Relaxed structures from a DFT study of BuSH adsorbed on bare CoSi2(111), ending in a Si-Co-Si trilayer

They can include metastable forms and reference structures, such as a clean host or a free molecule. Learned potentials proposed many of the starting structures, and made any amorphous part.

A slab (C4Co27H10SSi54), relaxed in r2SCAN+rVV10 with the first 27 atoms held:
96
Lattice="11.2586 0 0 -5.6293 9.7502 0 0 0 29" pbc="T T F"
Si 0 0 5
Si 3.753 0 5
Si 7.506 0 5
Si -1.876 3.25 5
Si 1.876 3.25 5
Si 5.629 3.25 5
Si -3.753 6.5 5
Si 0 6.5 5
Si 3.753 6.5 5
Co 0 2.167 5.766
Co 3.753 2.167 5.766
Co 7.506 2.167 5.766
Co -1.876 5.417 5.766
Co 1.876 5.417 5.766
Co 5.629 5.417 5.766
Co -3.753 8.667 5.766
Co 0 8.667 5.766
Co 3.753 8.667 5.766
Si 1.876 1.083 6.532
Si 5.629 1.083 6.532
Si 9.382 1.083 6.532
Si 0 4.333 6.532
Si 3.753 4.333 6.532
Si 7.506 4.333 6.532
Si -1.876 7.583 6.532
Si 1.876 7.583 6.532
Si 5.629 7.583 6.532
Si 0.001 2.188 8.049
Si 3.76 2.164 8.034
Si 7.506 2.166 8.034
Si -1.875 5.415 8.031
Si 1.88 5.415 8.032
Si 5.634 5.411 8.034
Si -3.726 8.651 8.05
Si 0.003 8.664 8.031
Si 3.735 8.652 8.048
Co 1.882 1.081 8.83
Co 5.634 1.078 8.834
Co 9.382 1.081 8.833
Co 3.757 4.331 8.829
Co 7.511 4.332 8.834
Co 5.636 7.577 8.829
Co 0.002 4.365 8.878
Co -1.841 7.563 8.883
Co 1.85 7.565 8.878
Si 1.881 3.248 9.624
Si 5.635 3.247 9.62
Si 9.382 3.248 9.633
Si -3.748 6.496 9.634
Si 3.758 6.497 9.626
Si -5.626 9.746 9.615
Si -1.872 9.748 9.631
Si 1.878 9.749 9.636
Si 0.004 6.497 9.74
Si 1.885 1.077 11.123
Si 5.637 1.104 11.114
Si 9.386 1.076 11.125
Si 3.787 4.313 11.108
Si 7.494 4.316 11.117
Si 5.639 7.575 11.121
Si -0.001 4.349 11.174
Si -1.845 7.563 11.185
Si 1.864 7.573 11.173
Co -1.869 3.24 11.929
Co 1.875 3.243 11.918
Co 5.636 3.245 11.925
Co -3.748 6.502 11.931
Co 3.764 6.502 11.92
Co -5.624 9.741 11.906
Co -1.878 9.745 11.926
Co 1.887 9.745 11.936
Co 0.012 6.488 12.268
Si 1.98 5.364 12.508
Si 0.003 2.133 12.561
Si 3.757 2.169 12.593
Si 7.504 2.167 12.599
Si -1.974 5.354 12.569
Si 5.63 5.408 12.597
Si -3.77 8.675 12.576
Si 3.774 8.671 12.578
Si 0.003 8.785 12.559
S 0.028 6.609 14.512
H 0.009 4.219 14.615
H 1.25 7.105 14.832
H 2.395 4.991 15.111
C 0.261 4.977 15.36
H 1.621 2.661 15.533
C 1.662 4.771 15.9
H 4.002 3.278 15.973
H -0.495 4.951 16.146
C 1.874 3.332 16.361
H 1.862 5.471 16.718
C 3.311 3.083 16.797
H 3.454 2.049 17.113
H 1.181 3.099 17.177
H 3.592 3.732 17.63

A slab (C4Co27H10SSi54), relaxed in r2SCAN+rVV10 with the first 27 atoms held:
96
Lattice="11.2586 0 0 -5.6293 9.7502 0 0 0 29" pbc="T T F"
Si 0 0 5
Si 3.753 0 5
Si 7.506 0 5
Si -1.876 3.25 5
Si 1.876 3.25 5
Si 5.629 3.25 5
Si -3.753 6.5 5
Si 0 6.5 5
Si 3.753 6.5 5
Co 0 2.167 5.766
Co 3.753 2.167 5.766
Co 7.506 2.167 5.766
Co -1.876 5.417 5.766
Co 1.876 5.417 5.766
Co 5.629 5.417 5.766
Co -3.753 8.667 5.766
Co 0 8.667 5.766
Co 3.753 8.667 5.766
Si 1.876 1.083 6.532
Si 5.629 1.083 6.532
Si 9.382 1.083 6.532
Si 0 4.333 6.532
Si 3.753 4.333 6.532
Si 7.506 4.333 6.532
Si -1.876 7.583 6.532
Si 1.876 7.583 6.532
Si 5.629 7.583 6.532
Si 0.004 2.19 8.05
Si 3.759 2.167 8.035
Si 7.505 2.165 8.033
Si -1.872 5.416 8.034
Si 1.881 5.417 8.03
Si 5.631 5.412 8.034
Si -3.729 8.653 8.05
Si 0.005 8.667 8.03
Si 3.732 8.652 8.048
Co 1.883 1.082 8.833
Co 5.634 1.08 8.833
Co 9.382 1.082 8.829
Co 3.755 4.334 8.834
Co 7.51 4.331 8.83
Co 5.63 7.579 8.83
Co 0.007 4.366 8.88
Co -1.841 7.567 8.878
Co 1.85 7.565 8.882
Si 0.002 -0.001 9.614
Si 3.759 0 9.633
Si -1.874 3.248 9.624
Si 1.883 3.248 9.632
Si 5.632 3.247 9.62
Si -3.75 6.497 9.621
Si 3.755 6.497 9.636
Si 1.879 9.749 9.637
Si 0.004 6.498 9.74
Si 1.887 1.082 11.126
Si 5.638 1.107 11.112
Si 9.386 1.079 11.121
Si 3.783 4.319 11.114
Si 7.488 4.316 11.11
Si 5.631 7.58 11.122
Si 0.012 4.354 11.178
Si -1.85 7.572 11.175
Si 1.861 7.568 11.181
Co -1.867 3.242 11.917
Co 1.879 3.243 11.928
Co 5.635 3.248 11.925
Co -3.751 6.503 11.912
Co 3.76 6.504 11.934
Co -5.627 9.749 11.906
Co -1.874 9.745 11.932
Co 1.891 9.749 11.935
Co -0.005 6.499 12.273
Si -1.97 5.357 12.524
Si 0.002 2.144 12.573
Si 3.761 2.168 12.597
Si 7.506 2.171 12.597
Si 1.985 5.356 12.559
Si 5.635 5.411 12.595
Si -3.776 8.677 12.56
Si 3.775 8.676 12.583
Si 0.012 8.782 12.55
S 0.097 6.415 14.514
H -1.794 7.915 14.666
H 1.048 7.319 14.85
H -2.497 5.459 15.137
C -1.315 7.242 15.38
H -4.012 7.401 15.461
C -2.29 6.208 15.913
H 6.42 5.101 15.976
H -0.868 7.839 16.177
C -3.612 6.85 16.32
H -1.845 5.665 16.753
C 6.628 5.815 16.777
H 5.684 6.285 17.056
H -3.437 7.588 17.11
H 6.993 5.252 17.639

A slab (C4Co27H10SSi54), relaxed in r2SCAN+rVV10 with the first 27 atoms held:
96
Lattice="11.2586 0 0 -5.6293 9.7502 0 0 0 29" pbc="T T F"
Si 0 0 5
Si 3.753 0 5
Si 7.506 0 5
Si -1.876 3.25 5
Si 1.876 3.25 5
Si 5.629 3.25 5
Si -3.753 6.5 5
Si 0 6.5 5
Si 3.753 6.5 5
Co 0 2.167 5.766
Co 3.753 2.167 5.766
Co 7.506 2.167 5.766
Co -1.876 5.417 5.766
Co 1.876 5.417 5.766
Co 5.629 5.417 5.766
Co -3.753 8.667 5.766
Co 0 8.667 5.766
Co 3.753 8.667 5.766
Si 1.876 1.083 6.532
Si 5.629 1.083 6.532
Si 9.382 1.083 6.532
Si 0 4.333 6.532
Si 3.753 4.333 6.532
Si 7.506 4.333 6.532
Si -1.876 7.583 6.532
Si 1.876 7.583 6.532
Si 5.629 7.583 6.532
Si 0.007 2.166 8.031
Si 3.748 2.172 8.042
Si 7.517 2.17 8.042
Si -1.875 5.402 8.042
Si 1.884 5.403 8.043
Si 5.633 5.414 8.039
Si -3.761 8.669 8.041
Si 0.001 8.663 8.047
Si 3.766 8.668 8.042
Co 1.871 1.088 8.835
Co 5.632 1.085 8.847
Co 9.401 1.089 8.834
Co 0.006 4.318 8.835
Co -1.881 7.577 8.842
Co 1.885 7.576 8.847
Co 3.761 4.332 8.855
Co 7.507 4.33 8.853
Co 5.631 7.579 8.852
Si 3.749 0.001 9.585
Si 7.519 0.003 9.569
Si -1.872 3.249 9.639
Si 1.884 3.248 9.643
Si 5.633 3.255 9.648
Si 0.002 6.489 9.576
Si 3.765 6.492 9.65
Si 7.5 6.492 9.642
Si -5.623 9.747 9.641
Si 1.872 1.088 11.124
Si 9.416 1.093 11.123
Si 0.011 4.311 11.125
Si 3.763 4.329 11.149
Si 7.511 4.326 11.145
Si -1.896 7.567 11.139
Si 1.904 7.57 11.149
Si 5.635 7.579 11.146
Si 5.636 1.095 11.153
Co 7.533 0.007 11.835
Co 0.002 6.493 11.85
Co 0.011 0.003 11.941
Co -1.861 3.245 11.94
Co 1.879 3.243 11.944
Co 7.504 6.494 11.948
Co -1.879 9.745 11.862
Co 5.635 3.243 11.958
Co 3.758 6.497 11.96
Si -1.87 5.411 12.543
Si 0.011 8.669 12.474
Si 0.007 2.164 12.61
Si 3.749 2.156 12.573
Si 7.522 2.163 12.56
Si 1.874 5.409 12.56
Si 5.631 5.412 12.609
Si -3.748 8.672 12.567
Si 3.762 8.677 12.561
H -1.809 7.698 14.744
S 0.222 8.924 14.756
H 1.304 8.128 14.909
H 0.049 6.011 14.979
C -1.023 7.784 15.5
H -0.581 3.67 15.585
H -2.332 5.442 15.564
C -0.448 6.43 15.862
C -1.537 5.464 16.32
H -1.427 8.315 16.363
C -0.991 4.058 16.521
H 0.313 6.537 16.643
H -1.774 3.373 16.848
H -1.997 5.834 17.243
H -0.194 4.044 17.268

A slab (C4Co27H10SSi54), relaxed in r2SCAN+rVV10 with the first 27 atoms held:
96
Lattice="11.2586 0 0 -5.6293 9.7502 0 0 0 29" pbc="T T F"
Si 0 0 5
Si 3.753 0 5
Si 7.506 0 5
Si -1.876 3.25 5
Si 1.876 3.25 5
Si 5.629 3.25 5
Si -3.753 6.5 5
Si 0 6.5 5
Si 3.753 6.5 5
Co 0 2.167 5.766
Co 3.753 2.167 5.766
Co 7.506 2.167 5.766
Co -1.876 5.417 5.766
Co 1.876 5.417 5.766
Co 5.629 5.417 5.766
Co -3.753 8.667 5.766
Co 0 8.667 5.766
Co 3.753 8.667 5.766
Si 1.876 1.083 6.532
Si 5.629 1.083 6.532
Si 9.382 1.083 6.532
Si 0 4.333 6.532
Si 3.753 4.333 6.532
Si 7.506 4.333 6.532
Si -1.876 7.583 6.532
Si 1.876 7.583 6.532
Si 5.629 7.583 6.532
Si 0.003 2.189 8.048
Si 3.759 2.166 8.034
Si 7.506 2.165 8.033
Si -1.873 5.414 8.032
Si 1.878 5.414 8.031
Si 5.633 5.411 8.034
Si -3.727 8.654 8.05
Si 0.004 8.664 8.032
Si 3.735 8.652 8.049
Co 1.883 1.083 8.832
Co 5.633 1.078 8.833
Co 9.381 1.082 8.83
Co 3.754 4.331 8.833
Co 7.511 4.33 8.831
Co 5.635 7.578 8.832
Co 0.003 4.364 8.879
Co -1.842 7.564 8.879
Co 1.852 7.563 8.88
Si 0.002 -0.001 9.614
Si 3.758 -0.001 9.633
Si -1.874 3.247 9.634
Si 1.881 3.249 9.635
Si 5.633 3.247 9.619
Si -3.748 6.495 9.629
Si 3.758 6.496 9.63
Si 1.879 9.748 9.634
Si 0.005 6.497 9.74
Si 1.884 1.083 11.123
Si 5.636 1.101 11.115
Si 9.386 1.08 11.122
Si 3.783 4.314 11.112
Si 7.49 4.314 11.109
Si 5.637 7.577 11.124
Si 0.008 4.352 11.176
Si -1.846 7.571 11.177
Si 1.861 7.566 11.18
Co 0.002 -0.001 11.905
Co -1.868 3.238 11.932
Co 1.878 3.241 11.933
Co 5.636 3.246 11.922
Co -3.744 6.503 11.925
Co 3.763 6.503 11.925
Co -1.877 9.748 11.93
Co 1.889 9.745 11.931
Co 0.001 6.5 12.256
Si -1.969 5.348 12.537
Si 0.004 2.144 12.58
Si 3.763 2.169 12.598
Si 7.503 2.167 12.597
Si 1.986 5.354 12.553
Si 5.635 5.409 12.59
Si -3.775 8.683 12.559
Si 3.777 8.676 12.575
Si 0.005 8.782 12.566
S 0.1 6.415 14.492
H -2.1 7.393 14.597
H -0.184 5.124 14.799
C -1.361 7.139 15.358
H -4.019 8.046 15.701
H 6.636 6.395 15.786
H -0.988 8.062 15.806
H -2.3 5.29 15.882
C -1.918 6.182 16.395
C 7.006 7.229 16.388
H 6.191 7.569 17.029
H -1.116 5.853 17.063
C -3.044 6.814 17.217
H -2.649 7.678 17.762
H -3.352 6.088 17.975

A slab (C4Co27H10SSi54), relaxed in r2SCAN+rVV10 with the first 27 atoms held:
96
Lattice="11.2586 0 0 -5.6293 9.7502 0 0 0 29" pbc="T T F"
Si 0 0 5
Si 3.753 0 5
Si 7.506 0 5
Si -1.876 3.25 5
Si 1.876 3.25 5
Si 5.629 3.25 5
Si -3.753 6.5 5
Si 0 6.5 5
Si 3.753 6.5 5
Co 0 2.167 5.766
Co 3.753 2.167 5.766
Co 7.506 2.167 5.766
Co -1.876 5.417 5.766
Co 1.876 5.417 5.766
Co 5.629 5.417 5.766
Co -3.753 8.667 5.766
Co 0 8.667 5.766
Co 3.753 8.667 5.766
Si 1.876 1.083 6.532
Si 5.629 1.083 6.532
Si 9.382 1.083 6.532
Si 0 4.333 6.532
Si 3.753 4.333 6.532
Si 7.506 4.333 6.532
Si -1.876 7.583 6.532
Si 1.876 7.583 6.532
Si 5.629 7.583 6.532
Si 0.003 2.154 8.041
Si 3.759 2.155 8.043
Si 7.512 2.164 8.039
Si -1.884 5.417 8.042
Si 1.882 5.417 8.046
Si 5.644 5.418 8.043
Si -3.75 8.661 8.031
Si -0.004 8.672 8.042
Si 3.768 8.673 8.041
Co 1.881 1.064 8.834
Co -0.001 4.329 8.845
Co 3.762 4.33 8.849
Co -1.884 7.586 8.834
Co 1.883 7.59 8.842
Co 5.645 7.585 8.836
Co 5.636 1.084 8.852
Co 9.387 1.083 8.853
Co 7.511 4.327 8.855
Si 7.512 0.009 9.642
Si 1.88 3.236 9.569
Si 5.642 3.244 9.647
Si -3.749 6.495 9.642
Si -0.001 6.503 9.573
Si 3.765 6.503 9.589
Si -5.625 9.745 9.642
Si -1.87 9.747 9.637
Si 9.38 3.243 9.65
Si 1.886 1.049 11.123
Si 5.641 1.082 11.145
Si 9.395 1.081 11.146
Si -0.005 4.316 11.147
Si 7.517 4.327 11.149
Si -1.883 7.585 11.123
Si 1.893 7.609 11.139
Si 5.654 7.585 11.126
Si 3.78 4.322 11.155
Co 1.885 3.223 11.836
Co 0.009 6.503 11.846
Co 7.518 0.005 11.949
Co -3.744 6.502 11.943
Co 3.766 6.505 11.867
Co -5.616 9.739 11.943
Co -1.873 9.739 11.938
Co -1.863 3.247 11.961
Co 5.638 3.248 11.956
Si 1.886 5.406 12.475
Si 0.003 8.663 12.541
Si 0.016 2.153 12.563
Si 3.753 2.156 12.559
Si 7.513 2.167 12.609
Si -1.871 5.424 12.559
Si 5.633 5.425 12.574
Si -3.747 8.662 12.61
Si 3.767 8.66 12.57
H 1.879 7.474 14.731
S 1.971 5.1 14.761
H 0.739 4.555 14.888
H -0.491 6.673 14.996
C 1.585 6.747 15.495
H -2.234 8.345 15.648
H 0.164 9.027 15.579
C 0.126 6.901 15.874
H 2.256 6.851 16.349
C -0.185 8.32 16.34
C -1.676 8.52 16.572
H -0.141 6.18 16.655
H -1.892 9.536 16.903
H -2.056 7.829 17.329
H 0.378 8.542 17.253

A slab (C4Co27H10SSi54), relaxed in rev-vdW-DF2 with the first 27 atoms held:
96
Lattice="11.3464 0 0 -5.6732 9.8263 0 0 0 29.2262" pbc="T T F"
Si 0 0 5.039
Si 3.782 0 5.039
Si 7.564 0 5.039
Si -1.891 3.275 5.039
Si 1.891 3.275 5.039
Si 5.673 3.275 5.039
Si -3.782 6.551 5.039
Si 0 6.551 5.039
Si 3.782 6.551 5.039
Co 0 2.184 5.811
Co 3.782 2.184 5.811
Co 7.565 2.184 5.811
Co -1.891 5.459 5.811
Co 1.891 5.459 5.811
Co 5.673 5.459 5.811
Co -3.782 8.735 5.811
Co 0 8.735 5.811
Co 3.782 8.735 5.811
Si 1.891 1.091 6.583
Si 5.673 1.091 6.583
Si 9.455 1.091 6.583
Si 0 4.367 6.583
Si 3.782 4.367 6.583
Si 7.564 4.367 6.583
Si -1.891 7.642 6.583
Si 1.891 7.642 6.583
Si 5.673 7.642 6.583
Si 0.001 2.206 8.111
Si 3.788 2.18 8.096
Si 7.566 2.183 8.095
Si -1.889 5.458 8.093
Si 1.893 5.458 8.095
Si 5.679 5.455 8.095
Si -3.754 8.718 8.111
Si 0.003 8.732 8.092
Si 3.764 8.72 8.11
Co 1.896 1.088 8.901
Co 5.678 1.086 8.906
Co 9.457 1.089 8.906
Co 3.787 4.364 8.899
Co 7.571 4.366 8.907
Co 5.681 7.638 8.9
Co 0.001 4.399 8.951
Co -1.855 7.622 8.958
Co 1.865 7.625 8.952
Si 7.567 -0.001 9.722
Si 1.896 3.273 9.706
Si 5.68 3.271 9.703
Si 9.456 3.272 9.72
Si -3.777 6.547 9.721
Si 3.789 6.548 9.708
Si -5.669 9.822 9.706
Si -1.886 9.824 9.717
Si 0.005 6.547 9.826
Si 1.899 1.085 11.213
Si 5.682 1.112 11.205
Si 9.46 1.085 11.217
Si 3.819 4.346 11.196
Si 7.553 4.35 11.208
Si 5.685 7.635 11.211
Si -0.003 4.389 11.269
Si -1.851 7.617 11.282
Si 1.873 7.631 11.269
Co -1.882 3.265 12.035
Co 1.889 3.269 12.015
Co 5.68 3.271 12.028
Co -3.776 6.554 12.035
Co 3.795 6.556 12.018
Co -5.668 9.817 12.017
Co -1.894 9.819 12.029
Co 1.903 9.821 12.04
Co 0.014 6.537 12.39
Si 2 5.405 12.627
Si 0.004 2.15 12.694
Si 3.784 2.185 12.717
Si 7.564 2.183 12.73
Si -1.993 5.393 12.706
Si 5.675 5.453 12.725
Si -3.8 8.744 12.71
Si 3.804 8.739 12.71
Si 0.003 8.859 12.694
H 0.05 4.241 14.739
S 0.021 6.646 14.652
H 1.242 7.175 14.975
H 2.447 5.079 15.17
C 0.315 5.003 15.489
H 1.742 2.705 15.585
H 4.136 3.384 15.911
C 1.741 4.821 15.984
H -0.421 4.957 16.305
C 2.019 3.378 16.415
C 3.488 3.164 16.774
H 1.952 5.52 16.812
H 3.677 2.124 17.076
H 1.371 3.112 17.267
H 3.799 3.819 17.603

A slab (C4Co27H10SSi54), relaxed in vdW-DF2 with the first 27 atoms held:
96
Lattice="11.6053 0 0 -5.8027 10.0505 0 0 0 29.8932" pbc="T T F"
Si 0 0 5.154
Si 3.869 0 5.154
Si 7.737 0 5.154
Si -1.934 3.35 5.154
Si 1.934 3.35 5.154
Si 5.802 3.35 5.154
Si -3.869 6.7 5.154
Si 0 6.7 5.154
Si 3.869 6.7 5.154
Co 0 2.234 5.944
Co 3.869 2.234 5.944
Co 7.737 2.234 5.944
Co -1.934 5.584 5.944
Co 1.934 5.584 5.944
Co 5.802 5.584 5.944
Co -3.869 8.934 5.944
Co 0 8.934 5.944
Co 3.869 8.934 5.944
Si 1.934 1.116 6.733
Si 5.802 1.116 6.733
Si 9.671 1.116 6.733
Si 0 4.466 6.733
Si 3.869 4.466 6.733
Si 7.737 4.466 6.733
Si -1.934 7.817 6.733
Si 1.934 7.817 6.733
Si 5.802 7.817 6.733
Si 3.873 2.229 8.275
Si 7.74 2.231 8.274
Si 0.003 2.262 8.291
Si -1.934 5.581 8.271
Si 1.941 5.58 8.272
Si 5.808 5.581 8.274
Si -3.835 8.915 8.292
Si 0.003 8.933 8.27
Si 3.845 8.916 8.291
Co 1.936 1.112 9.108
Co 5.807 1.112 9.112
Co 9.677 1.112 9.11
Co 3.875 4.463 9.106
Co 7.742 4.465 9.112
Co 5.809 7.817 9.105
Co 0.003 4.505 9.168
Co -1.893 7.794 9.176
Co 1.903 7.795 9.17
Si 3.871 0.002 9.949
Si 1.942 3.343 9.938
Si 5.809 3.346 9.936
Si 9.671 3.344 9.949
Si 3.88 6.698 9.941
Si 7.737 6.697 9.95
Si -5.798 10.046 9.948
Si 7.742 0.003 9.952
Si 0.005 6.697 10.087
Si 1.946 1.112 11.479
Si 5.813 1.137 11.469
Si 9.678 1.111 11.481
Si 3.906 4.445 11.46
Si 7.725 4.448 11.469
Si 0.001 4.503 11.547
Si 5.815 7.808 11.475
Si -1.881 7.786 11.563
Si 1.904 7.795 11.55
Co -1.92 3.341 12.308
Co 1.931 3.345 12.295
Co 5.811 3.345 12.305
Co -3.86 6.706 12.308
Co 3.88 6.707 12.297
Co -5.795 10.042 12.307
Co -1.935 10.04 12.307
Co 1.95 10.041 12.313
Co 0.013 6.685 12.751
Si 0.004 2.194 13.01
Si 3.867 2.236 13.035
Si 7.739 2.232 13.038
Si -2.06 5.507 13.017
Si 2.061 5.521 12.953
Si 5.802 5.581 13.036
Si -3.892 8.947 13.023
Si 3.898 8.944 13.022
Si 0.005 9.08 13.016
S -0.041 6.798 15.153
H -0.078 4.375 15.25
H 1.174 7.306 15.487
H 2.353 5.078 15.706
C 0.209 5.116 15.996
H 1.534 2.738 16.166
H 3.96 3.279 16.522
C 1.635 4.872 16.507
H -0.523 5.096 16.805
C 1.83 3.413 16.977
H 1.863 5.564 17.326
C 3.29 3.122 17.373
H 3.407 2.088 17.703
H 1.163 3.205 17.82
H 3.618 3.776 18.186
